Relaxed structures from a DFT study of the reaction Si-N + HF → Si-F + H-N of one molecule with one Si-N bond in amorphous Si4O5N2

They can include metastable forms, forms that only their symmetry keeps from distorting, and reference structures, such as a clean host or a free molecule. Many lattices were held, and may come from another functional. Learned potentials proposed many of the starting structures, and made any amorphous part.

A cell of the film with the gas or its products, at a minimum along the reaction's path (1 F, 1 H, 20 N, 50 O and 40 Si atoms), relaxed in r2SCAN+rVV10:
112
Lattice="11.6007 0.2662 -0.1371 0.2662 11.3805 0.1104 -0.1371 0.1104 11.2703" pbc="T T T"
O 8.358 3.05 0.276
N 5.76 3.991 0.43
Si 4.754 7.797 0.437
O 10.595 6.385 0.485
Si 4.141 3.341 0.578
O 3.056 4.536 0.648
O 5.879 6.644 0.56
Si 2.249 5.932 0.817
O 3.317 7.142 0.774
O 10.153 9.152 0.995
Si 4.388 10.583 1.089
Si 7.158 3.454 1.301
O 4.823 9.069 1.423
N 0.172 0.613 1.544
N 9.051 11.528 1.641
O 2.969 11.05 1.697
O 5.517 11.482 1.778
Si 11.107 5.954 1.942
O 4.08 2.501 1.96
Si 10.255 0.88 2.158
O 10.735 4.379 2.164
Si 9.456 9.979 2.204
N 6.697 2.147 2.27
O 8.025 4.408 2.337
N 1.241 5.894 2.261
Si 5.178 1.461 2.539
Si 1.517 0.068 2.561
Si 7.937 1.11 2.769
O 10.184 6.824 2.94
N 9.428 2.103 2.955
Si 9.417 3.824 2.975
O 10.697 10.74 3.188
N 8.733 9.089 3.437
O 1.864 1.231 3.61
O 1.5 10.086 3.56
O 2.17 3.816 3.757
Si 1.777 5.38 3.847
O 4.678 1.06 4.008
O 6.268 8.701 3.98
Si 9.725 7.86 4.073
N 7.636 11.532 4.088
Si 7.384 9.926 4.323
Si 11.769 10.086 4.304
O 9.67 4.402 4.466
O 3.06 6.191 4.45
Si 1.896 2.483 4.642
N 11.248 8.52 4.721
H 7.408 1.498 5.03
N 0.481 5.545 5.022
Si 11.081 4.431 5.249
F 7.567 2.425 5.287
O 8.947 7.128 5.272
N 0.385 2.684 5.394
Si 4.251 0.973 5.536
O 11.667 11.158 5.49
Si 5.892 8.429 5.557
O 4.315 8.177 5.697
N 3.126 2.253 5.852
Si 3.336 6.922 5.892
Si 0.38 7.043 5.914
N 6.777 9.823 6.003
O 3.607 11.033 6.017
O 1.882 7.519 6.325
O 6.609 7.2 6.38
O 5.535 0.894 6.531
Si 8.192 7.147 6.721
N 10.767 4.268 6.933
O 3.975 5.927 7
Si 0.065 2.556 7.104
Si 11.677 11.207 7.103
N 11.046 7.13 7.206
Si 6.731 11.032 7.178
O 11.066 1.364 7.421
Si 2.923 2.488 7.546
N 8.637 5.797 7.648
O 8.755 8.42 7.596
Si 3.114 10.905 7.565
O 10.758 10.018 7.671
O 1.56 10.545 7.7
O 8.231 11.517 7.674
O 6.254 4.579 7.809
Si 10.341 5.624 7.803
O 1.405 2.901 7.938
Si 10.329 8.499 8.039
O 3.891 3.605 8.139
Si 4.704 4.98 8.097
O 3.935 9.708 8.247
N 3.161 0.985 8.339
Si 7.664 4.792 8.595
N 6.345 10.59 8.86
O 8.545 3.464 8.966
Si 7.909 11.19 9.264
O 10.768 5.536 9.359
Si 4.902 9.968 9.527
O 4.683 5.629 9.604
N 10.686 8.268 9.728
O 7.767 1.181 9.979
O 7.278 5.512 10.024
O 8.843 10.119 10.025
Si 2.976 1.021 10.053
Si 8.75 2.437 10.216
O 4.948 8.512 10.234
O 1.374 1.001 10.444
Si 11.19 6.74 10.351
O 10.315 1.97 10.454
O 11.345 10.826 10.587
O 3.591 2.396 10.675
Si 10.238 9.636 10.677
N 4.108 10.999 10.684
Si 5.839 5.533 10.766
O 1.171 6.323 10.798
Si -0.078 0.687 11.06

A cell of the film after the reaction (1 F, 1 H, 20 N, 50 O and 40 Si atoms), relaxed in r2SCAN+rVV10:
112
Lattice="11.6007 0.2662 -0.1371 0.2662 11.3805 0.1104 -0.1371 0.1104 11.2703" pbc="T T T"
O 8.349 3.101 0.295
N 5.76 4.053 0.443
O 10.597 6.424 0.468
Si 4.75 7.852 0.464
Si 4.143 3.407 0.584
O 3.061 4.597 0.638
O 5.873 6.696 0.572
Si 2.244 5.986 0.819
O 3.309 7.201 0.801
O 10.295 9.235 0.92
Si 4.369 10.629 1.109
Si 7.148 3.513 1.312
N 0.157 0.636 1.548
O 4.833 9.124 1.454
N 9.042 11.535 1.624
O 5.212 0.177 1.682
O 2.949 11.078 1.713
Si 11.098 5.966 1.921
O 4.063 2.585 1.979
O 10.735 4.378 2.121
Si 9.483 9.963 2.11
Si 10.248 0.883 2.171
N 6.684 2.2 2.298
N 1.229 5.916 2.251
O 8.02 4.45 2.352
Si 5.144 1.532 2.546
Si 1.494 0.081 2.575
Si 7.928 1.13 2.691
N 9.398 2.119 2.94
Si 9.424 3.847 2.944
O 10.162 6.762 2.956
N 8.729 9.034 3.227
O 10.664 10.773 3.193
O 1.468 10.091 3.543
O 1.867 1.232 3.632
O 2.127 3.816 3.727
Si 1.76 5.385 3.832
Si 9.688 7.871 4.023
N 7.593 11.502 4.004
O 4.726 1.169 4.054
O 6.542 8.598 4.177
Si 11.736 10.087 4.293
O 3.053 6.176 4.435
O 9.656 4.381 4.455
Si 7.636 9.853 4.52
H 6.826 0.663 4.594
Si 1.869 2.503 4.644
N 11.247 8.504 4.652
N 0.47 5.544 5.01
Si 11.067 4.444 5.243
O 8.898 7.174 5.26
N 0.359 2.691 5.392
F 8.962 9.852 5.516
O 11.689 11.16 5.481
Si 4.247 1.072 5.575
O 4.296 8.2 5.624
Si 5.867 8.536 5.659
N 3.097 2.329 5.863
Si 3.328 6.947 5.856
Si 0.363 7.061 5.87
N 6.501 10.045 6.035
O 3.626 11.122 6.049
O 1.868 7.534 6.283
O 5.536 1.117 6.58
O 6.582 7.35 6.562
Si 8.182 7.207 6.741
N 10.742 4.288 6.924
O 3.979 5.982 6.989
Si 0.039 2.576 7.103
Si 11.673 11.232 7.091
N 11.034 7.155 7.167
Si 6.637 11.168 7.248
O 11.034 1.385 7.406
Si 2.894 2.551 7.562
N 8.623 5.815 7.62
Si 3.112 10.971 7.587
O 8.754 8.422 7.682
O 10.766 10.046 7.669
O 1.56 10.61 7.709
O 8.169 11.616 7.693
O 6.235 4.607 7.82
Si 10.328 5.659 7.783
O 1.367 2.93 7.949
Si 10.341 8.525 8.018
Si 4.688 5.04 8.1
O 3.844 3.683 8.155
O 3.936 9.773 8.266
N 3.158 1.052 8.359
Si 7.652 4.843 8.597
N 6.318 10.698 8.932
O 8.528 3.513 8.979
O 10.765 5.592 9.338
Si 7.911 11.249 9.283
O 4.681 5.688 9.608
Si 4.885 10.027 9.56
N 10.744 8.32 9.697
O 7.79 1.226 10.021
O 7.272 5.57 10.024
O 8.881 10.177 9.998
Si 2.98 1.088 10.073
Si 8.753 2.497 10.233
Si 11.201 6.789 10.336
O 4.934 8.57 10.261
O 1.387 1.123 10.482
O 10.323 2.059 10.475
O 11.384 10.93 10.497
Si 10.309 9.712 10.601
O 3.631 2.45 10.688
N 4.075 11.048 10.709
Si 5.836 5.595 10.769
O 1.18 6.364 10.791
Si -0.069 0.768 11.059

A cell of the film with the gas or its products, at a minimum along the reaction's path (1 F, 1 H, 20 N, 50 O and 40 Si atoms), relaxed in r2SCAN+rVV10:
112
Lattice="11.6007 0.2662 -0.1371 0.2662 11.3805 0.1104 -0.1371 0.1104 11.2703" pbc="T T T"
O 8.354 3.057 0.294
N 5.774 4.004 0.459
O 10.627 6.478 0.513
Si 4.782 7.824 0.459
Si 4.149 3.363 0.587
O 5.902 6.668 0.58
O 3.067 4.564 0.66
Si 2.276 5.968 0.836
O 3.347 7.171 0.798
O 10.116 9.245 1.018
Si 4.384 10.612 1.092
Si 7.173 3.456 1.342
O 4.845 9.104 1.437
N 0.143 0.612 1.548
O 5.258 0.14 1.631
N 8.695 0.248 1.698
O 2.965 11.073 1.705
O 4.071 2.514 1.96
Si 11.147 6.034 1.961
Si 10.203 0.929 2.161
O 10.787 4.462 2.168
Si 9.429 10.078 2.239
N 6.696 2.193 2.344
O 8.068 4.441 2.337
N 1.278 5.956 2.287
Si 5.189 1.483 2.52
Si 1.496 0.091 2.557
N 9.559 2.209 2.995
Si 9.477 3.911 2.984
O 10.213 6.88 2.966
Si 7.957 1.42 3.228
O 10.691 10.777 3.242
N 8.738 9.111 3.448
O 1.848 1.261 3.604
O 1.505 10.108 3.566
O 2.173 3.849 3.766
Si 1.796 5.417 3.87
O 4.668 1.034 3.986
O 6.286 8.531 4.029
Si 9.745 7.899 4.104
N 7.521 11.427 4.106
Si 7.368 9.771 4.318
O 9.7 4.5 4.479
O 3.08 6.21 4.492
Si 0.179 9.859 4.46
F 7.763 2.306 4.643
Si 1.892 2.508 4.638
H 6.765 0.489 4.77
N 11.255 8.562 4.761
N 0.504 5.587 5.05
Si 11.102 4.477 5.274
O 8.931 7.187 5.296
N 0.395 2.724 5.41
Si 4.221 0.962 5.513
O 11.719 11.191 5.52
Si 5.888 8.361 5.619
N 3.132 2.262 5.843
O 4.311 8.18 5.764
Si 3.329 6.925 5.943
Si 0.387 7.081 5.945
N 6.762 9.778 6.001
O 3.575 11.036 6.027
O 1.887 7.544 6.37
O 5.554 0.856 6.459
O 6.612 7.166 6.47
Si 8.208 7.16 6.764
N 10.791 4.302 6.959
O 3.972 5.929 7.045
Si 0.086 2.588 7.119
Si 11.688 11.234 7.131
N 11.046 7.165 7.231
Si 6.719 10.997 7.183
O 11.085 1.397 7.438
Si 2.944 2.499 7.543
O 8.751 8.443 7.633
Si 3.105 10.912 7.585
N 8.663 5.814 7.681
O 10.742 10.053 7.672
O 8.214 11.506 7.658
O 6.278 4.595 7.834
Si 10.366 5.653 7.839
O 1.556 10.553 7.762
O 1.434 2.932 7.943
O 3.935 3.594 8.136
Si 4.725 4.983 8.127
Si 10.329 8.536 8.064
N 3.17 0.997 8.341
O 3.939 9.714 8.252
Si 7.684 4.814 8.629
N 6.334 10.601 8.862
O 8.562 3.486 8.989
Si 7.902 11.21 9.259
O 10.796 5.576 9.394
Si 4.893 9.982 9.538
O 4.699 5.624 9.634
N 10.693 8.313 9.749
O 7.762 1.205 9.96
O 8.835 10.145 10.023
Si 2.972 1.047 10.059
O 7.294 5.536 10.051
Si 8.748 2.451 10.238
O 4.96 8.53 10.249
Si 11.217 6.794 10.371
O 1.372 1.033 10.454
O 10.311 1.987 10.465
O 11.343 10.855 10.573
O 3.597 2.422 10.676
Si 10.228 9.679 10.697
N 4.092 11.014 10.684
Si 5.858 5.543 10.8
O 1.198 6.371 10.818
Si -0.081 0.707 11.073

A cell of the film after the reaction (1 F, 1 H, 20 N, 50 O and 40 Si atoms), relaxed in r2SCAN+rVV10:
112
Lattice="11.6007 0.2662 -0.1371 0.2662 11.3805 0.1104 -0.1371 0.1104 11.2703" pbc="T T T"
O 8.273 2.964 0.346
N 5.774 4.03 0.537
O 10.648 6.459 0.546
Si 4.818 7.911 0.483
Si 4.129 3.426 0.643
O 5.907 6.726 0.621
O 3.092 4.672 0.663
Si 2.307 6.072 0.892
O 3.378 7.292 0.891
O 10.123 9.212 1.025
Si 4.328 10.698 1.005
O 5.061 0.475 1.341
Si 7.159 3.447 1.43
O 4.959 9.252 1.404
N 0.153 0.629 1.578
O 2.917 11.018 1.705
N 9.04 11.578 1.773
Si 11.16 6.027 2.002
O 4.06 2.692 2.081
Si 10.233 0.968 2.207
O 10.797 4.455 2.219
H 6.719 10.701 2.235
N 1.29 5.997 2.331
Si 9.481 10.023 2.274
O 8.073 4.464 2.354
N 6.685 2.206 2.508
Si 1.494 0.093 2.589
Si 5.121 1.549 2.551
Si 7.844 1.027 2.993
N 9.448 2.19 2.977
Si 9.466 3.876 2.998
O 10.232 6.872 3.016
N 6.969 10.996 3.176
O 10.71 10.764 3.254
N 8.782 9.087 3.505
O 1.831 1.286 3.612
O 1.513 10.129 3.628
O 2.151 3.875 3.783
O 4.549 1.002 3.948
Si 1.801 5.442 3.911
O 6.313 8.284 4.058
Si 7.246 9.654 4.131
Si 9.774 7.877 4.175
O 9.682 4.457 4.507
O 3.091 6.217 4.546
Si 0.18 9.872 4.51
F 8.104 0.84 4.606
Si 1.887 2.531 4.651
N 11.277 8.569 4.814
N 0.501 5.602 5.087
Si 11.091 4.489 5.298
N 0.394 2.742 5.437
O 8.954 7.154 5.359
Si 4.215 0.983 5.5
Si 5.922 8.353 5.65
O 11.681 11.221 5.55
N 3.145 2.302 5.839
O 4.341 8.197 5.809
N 6.763 9.853 5.83
Si 3.357 6.944 5.991
Si 0.413 7.091 5.993
O 3.564 11.073 6.032
O 5.563 0.919 6.415
O 1.913 7.553 6.419
O 6.641 7.248 6.609
Si 8.244 7.192 6.835
N 10.787 4.328 6.988
Si 0.102 2.624 7.148
O 4.007 5.956 7.097
Si 6.751 11.047 7.06
Si 11.683 11.277 7.161
N 11.073 7.189 7.276
O 11.098 1.439 7.481
Si 2.965 2.545 7.536
O 8.786 8.504 7.645
Si 3.101 10.949 7.587
O 8.24 11.506 7.604
O 10.765 10.09 7.734
N 8.698 5.865 7.783
O 1.554 10.595 7.77
O 1.459 2.995 7.947
O 6.316 4.641 7.895
Si 10.404 5.677 7.893
Si 10.358 8.566 8.095
O 3.974 3.613 8.156
Si 4.755 5.009 8.18
O 3.919 9.72 8.215
N 3.163 1.044 8.335
Si 7.709 4.858 8.713
N 6.331 10.601 8.761
O 8.572 3.521 9.064
Si 7.896 11.197 9.196
O 10.889 5.591 9.432
Si 4.888 10 9.481
O 4.721 5.634 9.694
N 10.687 8.325 9.779
O 7.749 1.195 9.904
Si 2.943 1.1 10.05
O 8.818 10.156 10.023
O 7.312 5.562 10.14
O 4.973 8.571 10.248
Si 8.715 2.434 10.273
Si 11.248 6.827 10.416
O 1.342 1.07 10.453
O 10.28 1.991 10.519
O 11.325 10.871 10.61
N 4.021 11.017 10.603
Si 10.21 9.693 10.709
O 3.551 2.453 10.753
Si 5.869 5.569 10.876
O 1.231 6.502 10.88
Si -0.094 0.724 11.101

A cell of the film with the gas or its products, at a minimum along the reaction's path (1 F, 1 H, 20 N, 50 O and 40 Si atoms), relaxed in r2SCAN+rVV10:
112
Lattice="11.6314 -0.2561 0.1706 -0.2457 10.8403 -0.216 0.1691 -0.2202 11.2723" pbc="T T T"
O 3.533 6.36 0.108
Si 8.322 3.405 0.185
O 6.808 9.882 0.207
N 11.235 9.111 0.522
N 8.345 8.074 0.663
O 10.665 0.774 0.86
O 5.258 1.008 0.873
O 7.868 4.796 0.896
O 2.024 8.217 0.863
O 5.357 4.934 1.024
N 2.624 1.861 1.268
O 8.967 2.536 1.387
Si 9.849 8.472 1.351
Si 3.004 7.085 1.466
Si 0.625 8.683 1.539
Si 7.598 9.436 1.592
O 0.125 3.023 1.804
Si 6.684 5.02 1.947
Si 4.087 1.336 1.957
Si 10.366 1.896 1.96
N 10.871 7.414 2.233
Si 1.562 2.574 2.45
O 4.252 7.572 2.416
N 9.078 9.689 2.385
O 2.064 6.263 2.477
O 6.647 6.473 2.644
O 6.439 9.681 2.683
O 4.512 2.606 2.855
N 1.08 9.539 2.907
O 3.771 0.099 2.999
O 6.755 3.896 3.099
O 2.043 3.873 3.304
Si 5.316 6.928 3.46
N 10.207 1.352 3.571
Si 1.453 5.321 3.632
N 1.425 1.362 3.652
O 6.6 1.365 3.659
O 11.456 5.154 3.676
Si 10.681 6.59 3.708
Si 2.347 -0.094 3.774
Si 5.824 2.762 3.762
Si 9.616 -0.234 4.006
Si 6.719 -0.154 4.162
O 4.653 5.621 4.212
O 9.133 6.326 4.168
Si 0.329 9.396 4.468
O 5.904 7.874 4.621
Si 11.562 1.114 4.658
N 10.74 10.321 4.803
N 11.523 7.532 4.908
O 5.245 10.322 4.918
N 8.205 -0.259 4.994
O 1.744 5.854 5.165
N 1.797 10.095 5.199
N 5.393 3.197 5.366
Si 5.366 4.941 5.521
O 6.863 5.54 5.5
Si 8.444 5.774 5.54
Si 5.279 8.893 5.686
O 0.114 2.339 5.763
O 9.083 4.328 5.868
Si 0.787 6.939 5.931
O 3.79 8.431 5.963
O 9.11 1.861 6.449
Si 8.199 0.545 6.514
Si 2.507 9.247 6.516
O 6.739 1.208 6.728
Si 5.41 2.124 6.729
O 8.757 6.784 6.764
O 4.627 5.397 6.886
O 1.514 8.022 6.884
O 4.247 1.033 7.085
Si 9.064 3.33 7.123
O 11.299 6.04 7.063
O 6.09 9.006 7.057
Si 11.532 2.02 7.543
Si 10.062 6.897 7.723
N 8.322 10.399 7.654
O 10.346 8.497 7.817
O 11.135 0.456 7.863
O 2.958 9.928 7.948
N 10.481 3.309 8.024
O 1.299 2.681 8.098
N 5.323 3.103 8.094
O 7.871 3.743 8.174
Si 9.952 10.065 8.194
Si 4.496 4.596 8.296
Si 6.874 9.699 8.297
Si 4.26 0.268 8.555
O 2.947 4.655 8.701
O 9.854 5.94 9.048
N 5.914 -0.073 9.231
Si 6.568 3.571 9.154
Si 1.658 3.825 9.203
O 7.421 8.464 9.221
Si 10.511 4.444 9.318
O 0.447 4.846 9.534
N 5.593 4.977 9.582
O 10.255 10.034 9.771
H 8.124 1.569 9.898
N 3.955 1.196 9.987
F 9.045 1.23 9.962
O 1.357 0.399 10.508
N 6.966 2.474 10.48
O 9.633 3.757 10.488
Si 5.651 1.087 10.553
O 1.975 3.025 10.551
Si 7.285 8.167 10.794
Si 2.498 1.525 10.858
Si 11.311 10.351 10.942
Si 5.242 5.742 11.056
O 6.099 7.117 11.083

A cell of the film with the gas or its products, at a minimum along the reaction's path (1 F, 1 H, 20 N, 50 O and 40 Si atoms), relaxed in r2SCAN+rVV10:
112
Lattice="11.6314 -0.2561 0.1706 -0.2457 10.8403 -0.216 0.1691 -0.2202 11.2723" pbc="T T T"
Si 8.234 3.277 0.125
O 3.506 6.364 0.085
O 6.773 9.87 0.213
N 11.215 9.099 0.473
N 8.332 8.078 0.641
O 5.244 0.996 0.839
O 7.855 4.73 0.822
O 2.011 8.217 0.845
O 10.691 0.79 0.879
O 5.34 4.963 1.005
N 2.617 1.868 1.251
Si 9.829 8.472 1.334
O 8.93 2.522 1.407
Si 3 7.087 1.452
Si 0.611 8.679 1.515
Si 7.58 9.433 1.584
O 0.108 3.042 1.81
Si 4.088 1.334 1.926
Si 6.697 5.008 1.888
Si 10.34 1.925 1.97
N 10.857 7.423 2.218
Si 1.556 2.585 2.433
O 4.262 7.568 2.384
N 9.07 9.696 2.365
O 2.06 6.284 2.48
O 6.67 6.463 2.604
O 6.433 9.677 2.684
O 4.511 2.596 2.836
N 1.057 9.551 2.875
O 3.764 0.092 2.964
O 6.75 3.9 3.064
O 2.037 3.883 3.29
Si 5.337 6.921 3.42
N 1.421 1.365 3.629
O 6.604 1.368 3.648
N 10.198 1.353 3.571
Si 1.444 5.33 3.624
Si 2.343 -0.092 3.742
Si 5.826 2.768 3.735
O 11.447 5.166 3.66
Si 10.67 6.599 3.7
Si 9.608 -0.234 3.997
Si 6.712 -0.149 4.154
O 4.671 5.619 4.177
O 9.126 6.346 4.176
Si 0.329 9.397 4.445
Si 11.56 1.11 4.638
O 5.904 7.871 4.593
N 10.737 10.318 4.79
N 11.515 7.537 4.901
O 5.237 10.319 4.905
N 8.2 -0.266 4.989
O 1.724 5.856 5.164
N 1.807 10.087 5.162
N 5.401 3.206 5.342
Si 5.365 4.949 5.5
O 6.861 5.561 5.521
Si 8.441 5.799 5.554
O 0.119 2.334 5.743
Si 5.291 8.887 5.67
O 9.088 4.36 5.889
Si 0.778 6.949 5.931
O 3.805 8.432 5.975
O 9.096 1.875 6.404
Si 8.19 0.561 6.497
Si 2.515 9.258 6.497
O 6.729 1.215 6.713
Si 5.402 2.138 6.709
O 4.588 5.403 6.845
O 8.775 6.819 6.775
O 1.508 8.044 6.866
O 6.131 9.013 7.026
O 4.241 1.041 7.059
Si 9.039 3.328 7.118
O 11.307 6.061 7.094
Si 11.535 2.011 7.516
N 8.332 10.438 7.661
O 11.16 0.428 7.829
Si 10.055 6.871 7.771
O 2.944 9.951 7.928
N 10.464 3.27 8.008
O 10.345 8.478 7.965
O 1.29 2.672 8.086
N 5.297 3.124 8.066
O 7.846 3.731 8.17
Si 9.951 10.065 8.161
Si 4.466 4.614 8.263
Si 6.865 9.727 8.29
Si 4.257 0.284 8.536
O 2.913 4.668 8.675
O 9.817 5.873 9.06
N 5.902 -0.06 9.206
Si 6.529 3.582 9.153
Si 1.64 3.825 9.189
O 7.431 8.499 9.217
Si 10.47 4.37 9.333
O 0.405 4.811 9.54
N 5.559 5.014 9.539
O 10.175 10.239 9.792
N 3.956 1.218 9.96
H 9.451 0.361 10.393
F 8.687 0.987 10.445
O 9.604 3.588 10.447
O 1.37 0.395 10.491
Si 5.672 1.134 10.525
N 6.832 2.551 10.518
O 1.961 3.026 10.537
Si 2.515 1.538 10.838
Si 7.258 8.172 10.782
Si 5.216 5.749 11.025
O 6.074 7.126 11.054
Si 11.589 -0.467 11.183

A cell of the film with the gas or its products, at a minimum along the reaction's path (1 F, 1 H, 20 N, 50 O and 40 Si atoms), relaxed in r2SCAN+rVV10:
112
Lattice="11.6314 -0.2561 0.1706 -0.2457 10.8403 -0.216 0.1691 -0.2202 11.2723" pbc="T T T"
O 3.55 6.308 0.044
O 6.842 9.893 0.229
Si 9.156 3.876 0.524
N 11.156 9.226 0.532
O 5.042 0.561 0.667
N 8.335 8.076 0.68
O 8.029 4.97 0.821
O 1.976 8.155 0.771
O 5.482 4.898 0.861
O 10.338 0.91 1.005
N 2.628 1.732 1.231
Si 3.003 7.055 1.379
Si 9.829 8.466 1.368
Si 0.601 8.69 1.445
Si 7.617 9.437 1.617
Si 4.09 1.113 1.832
Si 6.767 5.026 1.821
O 0.349 2.886 1.853
O 9.517 3.227 1.935
N 10.883 7.358 2.138
Si 10.516 1.986 2.2
O 4.26 7.579 2.301
O 2.128 6.221 2.438
Si 1.747 2.47 2.526
O 6.668 6.464 2.542
N 9.091 9.648 2.464
O 4.663 2.411 2.602
O 6.468 9.671 2.715
N 1.049 9.536 2.815
O 6.8 3.844 2.919
O 3.796 -0.031 2.972
O 2.226 3.82 3.298
Si 5.321 6.906 3.331
O 11.538 5.049 3.529
Si 2.138 10.644 3.537
O 6.722 1.338 3.648
Si 5.88 2.702 3.601
Si 1.531 5.24 3.565
Si 10.735 6.472 3.597
N 10.328 1.311 3.728
N 1.556 1.317 3.785
O 4.673 5.572 4.04
Si 9.681 -0.274 4.088
O 9.229 6.14 4.147
Si 6.783 -0.17 4.2
Si 0.353 9.292 4.386
O 5.879 7.812 4.53
Si 0.043 1.289 4.627
N -0.061 7.678 4.614
N 10.812 10.23 4.872
O 5.284 10.268 4.915
N 8.261 -0.251 5.063
O 1.716 5.722 5.133
N 1.841 9.913 5.101
N 5.354 3.157 5.18
Si 5.403 4.902 5.345
O 6.923 5.446 5.319
Si 8.481 5.724 5.541
Si 5.318 8.812 5.64
O 0.138 2.268 5.905
Si 0.753 6.826 5.857
O 3.849 8.363 6.021
O 9.063 4.35 6.151
Si 2.481 9.098 6.437
Si 8.167 0.586 6.572
O 6.682 1.215 6.645
O 9.109 1.883 6.619
Si 5.335 2.104 6.581
O 4.719 5.466 6.7
O 8.722 6.865 6.683
O 1.514 7.867 6.812
O 4.154 1.018 6.943
O 6.234 8.846 6.943
O 11.195 6.056 6.979
Si 9.048 3.315 7.378
Si 11.528 1.998 7.689
Si 10.004 6.953 7.684
O 2.714 9.902 7.822
N 8.205 10.479 7.759
N 5.287 3.141 7.884
O 10.261 8.547 7.937
O 11.073 0.452 8.005
Si 4.575 4.666 8.102
O 1.331 2.641 8.177
N 10.492 3.29 8.266
Si 6.759 9.636 8.254
Si 9.817 10.108 8.31
Si 4.039 0.206 8.38
O 7.864 3.587 8.461
O 3.037 4.67 8.482
O 9.876 5.988 9.015
N 5.633 -0.291 9.065
Si 6.39 3.418 9.141
Si 1.802 3.889 9.121
O 0.731 5.092 9.205
O 7.38 8.473 9.226
Si 10.767 4.634 9.339
N 5.589 4.963 9.465
N 3.667 1.049 9.834
O 9.945 10.216 9.915
N 6.278 2.221 10.341
Si 5.306 0.82 10.383
O 2.083 3.17 10.542
O 1.021 0.668 10.577
Si 2.36 1.579 10.829
Si 7.275 8.181 10.801
F 8.792 2.434 10.913
O 10.46 4.302 10.902
Si 5.261 5.721 10.942
H 7.053 2.163 10.992
O 6.091 7.113 11.028
Si 11.299 -0.321 11.278

A cell of the film after the reaction (1 F, 1 H, 20 N, 50 O and 40 Si atoms), relaxed in r2SCAN+rVV10:
112
Lattice="11.6314 -0.2561 0.1706 -0.2457 10.8403 -0.216 0.1691 -0.2202 11.2723" pbc="T T T"
O 3.541 6.323 0.032
O 6.842 9.888 0.229
Si 9.147 3.856 0.505
N 11.159 9.225 0.53
O 5.047 0.571 0.674
N 8.338 8.072 0.681
O 7.987 4.922 0.781
O 1.981 8.167 0.779
O 5.448 4.903 0.874
O 10.351 0.909 1.007
N 2.624 1.733 1.231
Si 3.006 7.061 1.378
Si 9.832 8.467 1.368
Si 0.603 8.695 1.45
Si 7.619 9.434 1.618
Si 4.085 1.116 1.835
Si 6.752 5.008 1.812
O 0.346 2.898 1.858
O 9.507 3.221 1.922
N 10.885 7.362 2.142
Si 10.516 1.989 2.198
O 4.269 7.572 2.298
O 2.129 6.226 2.435
Si 1.746 2.477 2.528
O 6.677 6.447 2.54
N 9.092 9.65 2.462
O 4.647 2.415 2.612
O 6.471 9.664 2.716
N 1.044 9.543 2.82
O 6.794 3.833 2.917
O 3.792 -0.032 2.972
O 2.227 3.825 3.3
Si 5.33 6.897 3.328
O 11.54 5.055 3.535
Si 2.136 10.649 3.54
O 6.709 1.33 3.644
Si 5.872 2.698 3.605
Si 1.534 5.246 3.565
Si 10.736 6.478 3.6
N 10.326 1.316 3.726
N 1.553 1.323 3.785
O 4.678 5.568 4.042
Si 9.68 -0.269 4.086
O 9.228 6.144 4.146
Si 6.781 -0.175 4.199
Si 0.351 9.298 4.391
O 5.886 7.805 4.529
Si 0.04 1.295 4.627
N -0.064 7.685 4.619
N 10.809 10.236 4.874
O 5.283 10.26 4.915
N 8.26 -0.248 5.062
O 1.72 5.73 5.132
N 1.84 9.919 5.106
N 5.355 3.155 5.186
Si 5.405 4.9 5.348
O 6.926 5.443 5.323
Si 8.484 5.727 5.541
Si 5.319 8.804 5.638
O 0.135 2.275 5.906
Si 0.755 6.83 5.859
O 3.848 8.357 6.013
O 9.07 4.353 6.149
Si 2.484 9.098 6.437
Si 8.167 0.587 6.572
O 6.68 1.211 6.647
O 9.104 1.887 6.622
Si 5.335 2.103 6.586
O 4.72 5.464 6.703
O 8.725 6.869 6.681
O 1.515 7.87 6.815
O 4.154 1.016 6.947
O 6.23 8.843 6.945
O 11.198 6.056 6.98
Si 9.048 3.32 7.378
Si 11.527 2.003 7.69
Si 10.007 6.957 7.682
O 2.725 9.896 7.825
N 8.206 10.477 7.757
N 5.286 3.139 7.89
O 10.264 8.552 7.933
O 11.071 0.458 8.006
Si 4.573 4.665 8.105
O 1.33 2.646 8.177
N 10.491 3.296 8.267
Si 6.761 9.633 8.254
Si 9.819 10.11 8.309
Si 4.044 0.204 8.384
O 7.864 3.597 8.459
O 3.035 4.673 8.483
O 9.875 5.995 9.014
N 5.639 -0.291 9.069
Si 6.392 3.421 9.144
Si 1.8 3.892 9.124
O 0.729 5.095 9.212
O 7.383 8.47 9.226
Si 10.765 4.64 9.34
N 5.584 4.962 9.47
N 3.674 1.051 9.837
O 9.948 10.216 9.915
N 6.29 2.221 10.343
Si 5.313 0.822 10.387
O 2.082 3.169 10.543
O 1.027 0.664 10.571
Si 2.362 1.579 10.828
Si 7.277 8.177 10.802
F 8.829 2.401 10.883
O 10.448 4.312 10.901
Si 5.252 5.723 10.944
H 7.075 2.151 10.982
O 6.095 7.108 11.031
Si 11.305 -0.322 11.276
